Relaxed crystal structures

Gd3In5 (Cmcm), relaxed in r2SCAN:
{"group": "Cmcm", "cell": {"a": 10.017, "b": 8.125, "c": 10.348}, "sites": [["Gd", "4c", 0, 0.1226, 0.25], ["Gd", "8e", 0.2935, 0, 0], ["In", "4c", 0, 0.5067, 0.25], ["In", "8f", 0, 0.1946, 0.5482], ["In", "8g", 0.2153, 0.7858, 0.25]]}

GdBe2Ge2 (I4/mmm), relaxed in r2SCAN:
{"group": "I4/mmm", "cell": {"a": 3.934, "c": 10.266}, "sites": [["Gd", "2a", 0, 0, 0], ["Be", "4d", 0, 0.5, 0.25], ["Ge", "4e", 0, 0, 0.3724]]}

CaBe2Ge2 (I4/mmm), no spin, relaxed in r2SCAN:
{"group": "I4/mmm", "cell": {"a": 4, "c": 9.993}, "sites": [["Ca", "2a", 0, 0, 0], ["Be", "4d", 0, 0.5, 0.25], ["Ge", "4e", 0, 0, 0.3736]]}

GdBeGe (P63/mmc), relaxed in r2SCAN:
{"group": "P6_3/mmc", "cell": {"a": 3.939, "c": 8.243}, "sites": [["Gd", "2a", 0, 0, 0], ["Be", "2c", "1/3", "2/3", 0.25], ["Ge", "2d", "1/3", "2/3", 0.75]]}
